Relaxed surfaces of Fe2CoAl8 (C2/m)

Miller indices refer to the conventional cell with roughly a = 16.3 Å, b = 4.1 Å, c = 5.0 Å, beta = 107.1°. A slab's termination, or an adsorbate's site, needn't be the most stable one. Unless it was free, the lattice is the bulk crystal's, which may come from another functional.

A (40-1) slab with OH added as an adsorbate (Al32Co4Fe8HO), relaxed in RPBE with the first 23 atoms held:
46
Lattice="8.1947 0 0 -2.0512 10.9686 0 0 0 21.3529" pbc="T T F"
Al 6.147 5.273 6.482
Al 2.042 4.841 6.727
Al 0.054 6.912 6.702
Al 4.039 6.91 6.699
Al 6.135 10.346 6.84
Al 2.056 10.412 6.817
Al 0.603 2.349 7.468
Al 3.459 2.365 7.465
Al 6.132 2.882 7.53
Fe -0.081 4.678 7.845
Fe 4.173 4.681 7.829
Co 2.049 0.469 7.96
Co 6.146 0.469 7.96
Fe 2.047 7.117 8.035
Fe 6.144 7.117 8.035
Al -0.004 9.075 8.358
Al 4.094 9.075 8.358
Al 0 0.193 9.257
Al 4.097 0.193 9.257
Al 2.048 4.931 9.375
Al 6.145 4.931 9.375
Al -0.002 6.69 9.426
Al 4.096 6.69 9.426
Al 2.012 1.642 10.118
Al 6.138 1.563 10.138
Al 4.094 3.435 10.088
Al -0.035 3.554 10.133
Al 6.159 8.273 10.115
Al 2.141 8.13 10.381
Fe 4.034 1.409 11.524
Fe -0.032 1.562 11.528
Co -0.051 8.025 11.46
Fe 2.067 3.776 11.633
Fe 6.015 3.754 11.611
Co 4.351 7.804 11.591
Al 1.02 10.174 11.781
Al 3.938 5.513 11.889
Al 6.558 6.173 11.983
Al -1.884 10.131 12.049
Al 1.175 6.027 12.053
Al 6.143 1.466 12.731
Al 1.944 1.515 12.78
Al -0.094 3.675 12.788
Al 4.068 3.225 13.016
O 4.991 9.18 12.97
H 4.249 9.733 13.282

A (40-1) slab with Al2 beyond the crystal's formula (Al50Co6Fe12, net moment 0.3 μB), relaxed in r2SCAN:
68
Lattice="8.1428 0 0 -1.9387 10.8659 0 0 0 25.6619" pbc="T T F"
Al -0.023 1.195 7.917
Al 4.025 1.168 7.894
Al 6.092 2.924 7.941
Al 2.028 2.883 7.962
Al 4.095 7.402 8.093
Al 0.02 5.795 8.64
Al 2.655 9.669 8.817
Al 5.54 9.677 8.815
Al 0.028 8.988 8.895
Fe 6.059 0.786 9.144
Fe 1.998 0.684 9.157
Fe 4.075 3.183 9.231
Fe -0.008 3.284 9.197
Al 2.632 5.194 9.158
Al 5.568 5.204 9.189
Co 1.961 7.449 9.229
Co 6.227 7.466 9.234
Al 4.106 7.185 10.64
Al -0.041 1.042 10.671
Al 4.051 1.041 10.675
Al 2.013 2.864 10.674
Al 6.101 2.879 10.674
Al 0.013 7.087 10.826
Al 2.038 8.667 11.356
Al 6.17 8.693 11.379
Al 4.122 10.423 11.431
Al -0.009 4.396 11.524
Al 0.047 10.479 11.489
Al 4.065 4.333 11.556
Al 2.151 6.303 12.475
Al 6.007 6.329 12.523
Co 2.028 4.02 12.836
Co 6.1 4.021 12.836
Fe 0.02 8.343 12.84
Fe 4.11 8.287 12.793
Fe 2.098 10.564 12.832
Fe 6.151 10.621 12.879
Al 6.193 1.713 13.15
Al 1.905 1.738 13.196
Al 4.066 3.646 14.148
Al -0.008 3.709 14.115
Al 2.071 8.428 14.183
Al 6.139 8.484 14.241
Al 0.081 10.24 14.317
Al 4.091 10.215 14.293
Al 4.043 0.954 14.846
Al -0.049 0.856 15.032
Al 2.044 5.178 14.997
Al 6.099 5.162 14.998
Al 0.005 7.001 14.997
Al 4.098 6.999 15.002
Co 2.096 0.592 16.443
Co 5.972 0.576 16.438
Fe -0.018 4.859 16.44
Al 1.426 2.848 16.512
Al 6.632 2.838 16.483
Fe 4.065 4.758 16.475
Fe 6.141 7.256 16.528
Fe 2.059 7.357 16.514
Al 2.09 9.919 16.777
Al -0.536 9.238 16.855
Al 4.721 9.23 16.858
Al 4.037 2.246 17.032
Al -0.039 0.64 17.579
Al 6.108 5.118 17.73
Al 2.029 5.158 17.71
Al 4.08 6.847 17.755
Al 0.032 6.873 17.778

A (40-1) slab with Al8Fe2 beyond the crystal's formula (Al56Co6Fe14, net moment 0.2 μB), relaxed in r2SCAN:
76
Lattice="8.1428 0 0 -1.9387 10.8659 0 0 0 28.1689" pbc="T T F"
Al 1.976 2.355 8.227
Al 6.115 2.373 8.226
Al -0.011 3.98 8.519
Fe 4.058 1.052 8.648
Al 2.133 8.831 9.089
Al 4.014 3.703 9.22
Al 0.01 10.56 9.227
Al 4.239 10.551 9.195
Al 6.292 8.43 9.271
Al 5.152 6.105 10.004
Al -0.016 1.838 10.061
Al 2.429 6.412 10.063
Co 6.261 4.047 10.239
Co 1.807 4.082 10.253
Al -0.2 5.909 10.267
Fe 4.139 8.246 10.376
Fe 0.221 8.291 10.463
Fe 6.182 10.403 10.609
Fe 2.118 10.635 10.627
Al 5.472 1.823 10.822
Al 2.635 1.85 10.832
Al 4.093 3.873 11.844
Al -0.016 3.659 11.927
Al 6.179 8.387 11.96
Al 2.141 8.515 12.018
Al 0.052 10.254 12
Al 4.192 10.259 11.969
Al 1.999 5.262 12.576
Al 6.192 5.312 12.584
Al 4.106 6.981 12.697
Al -0.015 0.958 12.77
Al 0.085 7.092 12.81
Al 4.062 0.897 12.873
Al 2.049 2.891 13.693
Al 6.037 2.94 13.763
Fe 0.014 4.891 14.045
Fe 4.114 4.872 14.019
Co 2.01 0.591 14.105
Co 6.115 0.592 14.093
Fe 2.109 7.133 14.165
Fe 6.152 7.186 14.174
Al 4.285 9.116 14.428
Al -0.079 9.156 14.508
Al 4.07 0.283 15.308
Al -0.005 0.243 15.414
Al 2.078 4.957 15.404
Al 6.131 5.058 15.486
Al 0.089 6.762 15.614
Al 4.074 6.757 15.603
Al 2.038 1.847 16.19
Al 6.142 1.796 16.213
Al 0.004 3.623 16.23
Al 4.119 3.581 16.228
Al 2.093 8.383 16.239
Al 6.141 8.128 16.426
Al 0.641 10.322 17.333
Al 3.55 10.271 17.352
Fe 4.093 1.448 17.589
Fe 0.038 1.583 17.563
Fe 2.071 3.821 17.776
Fe 6.106 3.751 17.816
Al 2.018 6.267 17.939
Co 0.047 7.999 17.899
Co 4.092 7.963 17.903
Al -0.671 5.74 18.119
Al 6.169 10.154 18.052
Al 4.662 5.672 18.152
Al 1.994 1.529 19.012
Al 6.198 1.477 18.995
Al 0.047 3.424 19.042
Al 2.083 8.619 19.027
Al 4.079 3.279 19.08
Al 6.135 7.82 19.24
Fe 4.059 0.181 19.594
Al -0.092 9.7 19.915
Al 4.282 9.678 19.933

A (40-1) slab with Al10 beyond the crystal's formula (Al58Co6Fe12), relaxed in r2SCAN:
76
Lattice="8.1428 0 0 -1.9387 10.8659 0 0 0 27.4295" pbc="T T F"
Al 4.172 9.078 7.415
Al 8.097 0.043 7.995
Al 4.15 0.055 8.005
Al 4.189 6.538 8.196
Al 2.101 1.77 8.618
Al 6.135 1.85 8.682
Al 4.135 3.947 8.864
Al 6.281 8.392 8.917
Al 0.069 3.66 8.961
Al 2.098 8.433 8.997
Al 1.583 5.88 9.717
Al 6.798 5.901 9.733
Al 0.077 10.188 9.696
Al 4.192 10.38 9.904
Fe 0.024 1.384 10.031
Fe 4.134 1.444 10.016
Fe 2.142 3.604 10.175
Fe 6.146 3.672 10.217
Co 0.118 7.817 10.195
Co 4.188 8.022 10.164
Al 4.203 5.765 10.951
Al 2.048 1.519 11.494
Al 0.102 3.485 11.524
Al 6.188 7.822 11.527
Al 6.212 1.645 11.596
Al 4.107 3.268 11.643
Al 2.199 7.718 11.595
Al 0.035 0.054 12.265
Al 0.178 9.236 12.263
Al 4.166 9.269 12.311
Al 4.129 0.227 12.376
Al 6.243 4.791 12.428
Al 2.074 4.867 12.42
Al 0.024 6.816 13.185
Al 4.259 7.015 13.536
Co 4.164 4.678 13.62
Fe 2.068 0.285 13.718
Fe 2.19 8.924 13.71
Fe 6.226 8.869 13.674
Fe 6.174 0.341 13.754
Co 0.094 4.531 13.808
Al -0.001 2.194 13.892
Al 4.233 2.394 14.243
Al 2.184 4.342 15.008
Al 6.157 4.419 15
Al 0.129 8.982 15.053
Al -1.847 10.807 15.118
Al 4.222 9.155 15.163
Al 2.141 10.84 15.165
Al 2.058 1.492 15.833
Al 0.151 5.942 15.785
Al 6.188 7.565 15.833
Al 6.213 1.387 15.901
Al 4.156 5.724 15.905
Al 2.209 7.69 15.934
Al 0.054 3.444 16.478
Co 4.14 1.392 17.233
Fe 6.255 5.537 17.212
Co 0.07 1.187 17.264
Fe 2.115 5.606 17.253
Fe 0.124 7.766 17.413
Fe 4.234 7.826 17.397
Al 6.27 9.695 17.524
Al 2.675 3.329 17.712
Al 5.602 3.309 17.695
Al 2.242 9.887 17.732
Al 2.16 0.776 18.431
Al 6.119 0.818 18.512
Al 4.189 5.549 18.467
Al 0.123 5.262 18.565
Al 6.265 7.36 18.747
Al 2.157 7.44 18.811
Al 0.069 2.671 19.232
Al 0.107 9.155 19.423
Al 4.303 9.166 19.434
Al 0.085 0.131 20.014

A (40-1) slab with Al8 beyond the crystal's formula (Al56Co6Fe12), relaxed in r2SCAN:
74
Lattice="8.1428 0 0 -1.9387 10.8659 0 0 0 25.8096" pbc="T T F"
Al 0.077 6.894 7.169
Al 4.135 6.904 7.202
Al 6.238 2.368 7.569
Al 2.138 8.597 7.849
Al 6.197 8.628 7.822
Al 0.068 4.408 8.08
Al 4.175 10.64 8.073
Al 4.122 4.472 8.185
Al 0.129 10.498 8.152
Al 0.668 1.899 8.947
Al 3.571 1.897 8.932
Al 2.05 6.174 8.93
Al 6.192 6.267 8.963
Fe 0.078 8.223 9.247
Fe 4.179 8.282 9.241
Co 2.107 3.81 9.428
Co 6.156 3.925 9.371
Fe 2.19 10.474 9.39
Fe 6.206 10.501 9.379
Al 6.17 1.697 10.224
Al 0.027 3.82 10.71
Al 2.091 8.384 10.709
Al 6.256 8.426 10.742
Al 0.136 10.312 10.721
Al 4.178 3.713 10.798
Al 4.169 10.08 10.864
Al 2.16 5.209 11.477
Al 6.143 5.267 11.48
Al 0.086 6.895 11.46
Al 0.094 0.759 11.62
Al 4.036 0.825 11.621
Al 4.161 7.087 11.583
Al 1.995 2.778 12.335
Al 6.253 3.021 12.721
Co 6.148 0.678 12.79
Fe 0.055 4.86 12.867
Fe 4.18 4.919 12.903
Fe 2.097 7.125 12.905
Fe 6.222 7.184 12.941
Co 2.067 0.5 13.018
Al 0.024 9.023 13.087
Al 4.281 9.266 13.473
Al -0.022 0.419 14.188
Al 4.179 0.352 14.186
Al 2.115 4.957 14.225
Al 6.19 5.149 14.348
Al 0.134 6.777 14.328
Al 4.116 6.835 14.331
Al 2.108 1.964 14.944
Al 2.099 8.331 15.01
Al 6.141 1.732 15.087
Al 0.02 3.618 15.066
Al 4.186 3.66 15.099
Al 6.25 8.224 15.098
Al 0.106 10.347 15.584
Fe 0.071 1.543 16.428
Fe 4.087 1.57 16.418
Co 0.12 8.118 16.437
Co 4.17 8.234 16.379
Fe 2.098 3.762 16.567
Fe 6.199 3.821 16.561
Al 0.085 5.777 16.844
Al 4.227 5.87 16.878
Al 2.705 10.147 16.876
Al 5.609 10.145 16.861
Al 2.154 7.572 17.624
Al 2.101 1.403 17.735
Al 6.148 1.546 17.656
Al 6.209 7.636 17.728
Al 0.079 3.416 17.985
Al 4.138 3.447 17.958
Al 0.04 9.676 18.238
Al 2.142 5.14 18.606
Al 6.2 5.149 18.639

A (40-1) slab with Al16Fe2 beyond the crystal's formula (Al64Co6Fe14), relaxed in r2SCAN:
84
Lattice="8.1428 0 0 -1.9387 10.8659 0 0 0 28.1689" pbc="T T F"
Al 6.343 5.143 7.785
Al 2.038 5.317 7.925
Al 0.016 7.094 8.039
Al 2.227 2.626 8.085
Al 5.993 2.57 8.123
Al 4.334 6.877 8.21
Fe 4.136 4.188 8.329
Al 0.041 1.129 8.464
Al 6.227 8.801 8.915
Al 0.024 3.847 9.144
Al 2.182 8.512 9.102
Al 0.244 10.603 9.207
Al 4.112 10.605 9.222
Al 4.082 2.081 9.897
Al 6.55 6.42 10.17
Al 1.25 6.221 10.295
Co 2.139 4.033 10.352
Co 6.019 4.034 10.367
Al 4.006 5.586 10.415
Fe 4.269 8.188 10.354
Fe 0.054 8.307 10.358
Fe 2.183 10.486 10.541
Fe 6.245 10.609 10.514
Al 1.471 1.809 10.836
Al 6.629 1.791 10.932
Al 0.018 3.941 11.748
Al 2.123 8.39 11.87
Al 6.248 8.517 11.941
Al 0.18 10.253 11.931
Al 4.148 10.186 11.95
Al 4.151 3.519 12.079
Al 2.184 5.215 12.622
Al 6.098 5.271 12.616
Al 0.068 6.975 12.717
Al 0.036 0.701 12.821
Al 4.101 0.892 12.776
Al 4.174 7.12 12.79
Al 1.726 2.83 13.674
Al 6.439 2.927 13.78
Fe 0.058 4.837 14.017
Co 2.058 0.564 14.112
Co 6.156 0.622 14.062
Fe 4.168 4.936 14.071
Fe 2.108 7.116 14.103
Fe 6.218 7.215 14.157
Al -0.163 9.124 14.394
Al 4.549 9.222 14.5
Al 4.114 0.294 15.398
Al 0.036 0.485 15.353
Al 2.102 4.931 15.384
Al 6.208 5.076 15.457
Al 0.178 6.781 15.558
Al 4.092 6.837 15.552
Al 2.125 8.532 16.095
Al 6.096 1.799 16.243
Al 2.128 1.865 16.224
Al 0.028 3.535 16.232
Al 4.153 3.662 16.304
Al 6.258 8.111 16.425
Al -0.353 10.26 17.242
Al 4.805 10.243 17.339
Fe 4.093 1.565 17.633
Fe 0.031 1.443 17.66
Fe 6.222 3.745 17.815
Fe 2.006 3.863 17.819
Al 2.27 6.466 17.759
Co 0.256 8.018 17.807
Co 4.137 8.019 17.822
Al 5.026 5.831 17.879
Al -0.273 5.632 18.004
Al 2.194 9.971 18.277
Al 2.164 1.447 18.951
Al 6.032 1.449 18.967
Al 6.252 8.205 19.03
Al 4.093 3.54 19.072
Al 0.048 3.25 19.259
Al 0.031 0.057 19.71
Fe 2.14 7.863 19.845
Al 1.942 5.174 19.964
Al 6.26 4.957 20.134
Al 4.049 9.426 20.089
Al 0.283 9.481 20.051
Al 4.238 6.734 20.249
Al -0.067 6.909 20.389

A (40-1) slab with Al12 beyond the crystal's formula (Al60Co6Fe12), relaxed in r2SCAN:
78
Lattice="8.1428 0 0 -1.9387 10.8659 0 0 0 27.4295" pbc="T T F"
Al 4.194 9.346 7.291
Al -0.011 0.23 7.924
Al 4.163 0.225 7.922
Al 4.19 6.778 7.931
Al 2.097 1.9 8.616
Al 6.157 1.974 8.712
Al 4.156 3.986 8.803
Al 2.156 8.578 8.874
Al 6.232 8.579 8.863
Al 0.084 3.798 8.972
Al 6.547 5.994 9.009
Al 1.841 5.98 9.058
Al 0.113 10.287 9.633
Co 0.121 7.847 9.945
Al 4.206 10.487 9.883
Fe 0.034 1.465 10.041
Fe 4.135 1.519 9.988
Co 4.194 8.154 10.103
Fe 2.136 3.799 10.175
Fe 6.188 3.872 10.221
Al 4.229 5.867 10.677
Al 0.093 5.754 11.073
Al 2.169 7.748 11.438
Al 6.233 7.768 11.425
Al 2.126 1.563 11.479
Al 6.146 1.693 11.594
Al 0.119 3.294 11.627
Al 4.125 3.392 11.561
Al 0.127 9.273 12.195
Al 4.134 0.103 12.26
Al 0.038 0.188 12.338
Al 4.221 9.267 12.284
Al 6.14 4.84 12.467
Al 2.196 4.896 12.457
Al 4.196 6.897 13.337
Al 0.148 7.033 13.501
Co 0.099 4.674 13.619
Fe 6.266 8.865 13.643
Fe 2.139 8.872 13.659
Fe 2.119 0.339 13.768
Fe 6.134 0.345 13.784
Co 4.159 4.537 13.808
Al 4.11 2.177 13.926
Al 0.06 2.314 14.09
Al 2.062 4.313 14.97
Al 6.261 4.37 14.959
Al 4.22 9.022 15.089
Al -1.901 10.809 15.143
Al 0.124 9.108 15.167
Al 2.192 10.803 15.233
Al 4.139 5.916 15.8
Al 6.255 7.517 15.832
Al 0.134 5.818 15.866
Al 2.132 7.647 15.948
Al 6.168 1.442 16.003
Al 2.089 1.463 15.989
Al 4.165 3.457 16.354
Al 0.028 3.343 16.751
Fe 6.213 5.337 17.206
Co 0.064 1.056 17.324
Fe 2.122 5.411 17.252
Fe 0.123 7.691 17.438
Fe 4.224 7.745 17.386
Co 4.137 1.363 17.482
Al 6.256 9.589 17.543
Al 2.207 9.789 17.795
Al 2.417 3.23 18.37
Al 5.852 3.217 18.419
Al 4.174 5.412 18.455
Al 2.102 0.632 18.553
Al 6.169 0.632 18.565
Al 0.102 5.224 18.623
Al 6.244 7.236 18.715
Al 2.162 7.31 18.811
Al 0.067 2.432 19.496
Al 0.095 8.985 19.505
Al 4.269 8.98 19.502
Al -1.874 10.73 20.136

A (40-1) slab with Al16 beyond the crystal's formula (Al64Co6Fe12), relaxed in r2SCAN:
82
Lattice="8.1428 0 0 -1.9387 10.8659 0 0 0 29.2732" pbc="T T F"
Al 2.107 8.642 8.133
Al 6.223 8.495 8.203
Al 0.05 4.081 8.507
Al 1.987 6.083 8.688
Al 0.089 10.333 8.821
Al 4.202 10.307 8.834
Al 6.298 5.977 9.023
Al 0.027 1.408 9.431
Al 4.116 1.208 9.619
Al 2.153 3.152 9.83
Al 0.129 7.8 9.842
Al 4.137 7.795 9.843
Al 6.083 3.212 9.863
Al 3.743 5.263 10.604
Al 2.131 9.657 10.735
Al 6.21 9.79 10.69
Fe 2.033 0.811 10.857
Fe 6.167 0.795 10.871
Al 0.656 5.306 10.889
Co 6.204 7.362 11.033
Co 2.139 7.23 11.129
Fe 4.158 3.012 11.167
Fe -0.004 3.077 11.179
Al 6.206 5.103 11.907
Al 4.037 0.952 12.448
Al 2.094 2.886 12.429
Al 0.046 7.305 12.446
Al 0.09 0.99 12.455
Al 4.207 7.132 12.479
Al 6.125 2.598 12.606
Al 2.191 8.643 13.224
Al 6.152 8.706 13.182
Al 0.108 10.324 13.186
Al 4.183 10.528 13.308
Al 0.091 4.128 13.382
Al 4.074 4.228 13.356
Al 2.038 6.193 14.038
Co 6.164 4.09 14.549
Al 6.244 6.435 14.451
Fe 0.066 8.279 14.599
Fe 4.207 8.321 14.614
Co 2.093 3.931 14.732
Fe -1.89 10.608 14.683
Fe 2.112 10.566 14.667
Al 2.013 1.587 14.831
Al 6.22 1.829 15.244
Al 4.182 3.793 15.926
Al 0.023 3.894 15.899
Al 2.135 8.36 15.974
Al 6.211 8.563 16.096
Al 0.167 10.182 16.1
Al 4.128 10.244 16.058
Al 2.132 5.423 16.676
Al 0.069 0.715 16.837
Al 4.05 0.89 16.802
Al 0.025 7.031 16.826
Al 4.22 7.07 16.833
Al 6.163 5.136 16.853
Al 2.049 2.918 17.375
Fe 0.119 4.945 18.102
Fe 4.099 5.01 18.114
Co 2.054 0.659 18.248
Co 6.118 0.791 18.152
Al 7.598 2.717 18.391
Fe 2.09 7.226 18.411
Fe 6.224 7.21 18.425
Al 4.189 9.23 18.547
Al 0.109 9.097 18.592
Al 4.513 2.758 18.678
Al -0.014 0.224 19.441
Al 4.12 0.226 19.439
Al 2.174 4.809 19.419
Al 6.104 4.869 19.452
Al 4.141 6.814 19.663
Al 0.087 6.613 19.85
Al 1.961 2.044 20.26
Al 2.116 8.58 20.447
Al 6.23 8.555 20.46
Al 6.269 1.939 20.594
Al 0.065 3.939 20.774
Al 4.212 10.246 21.148
Al 0.096 10.391 21.08
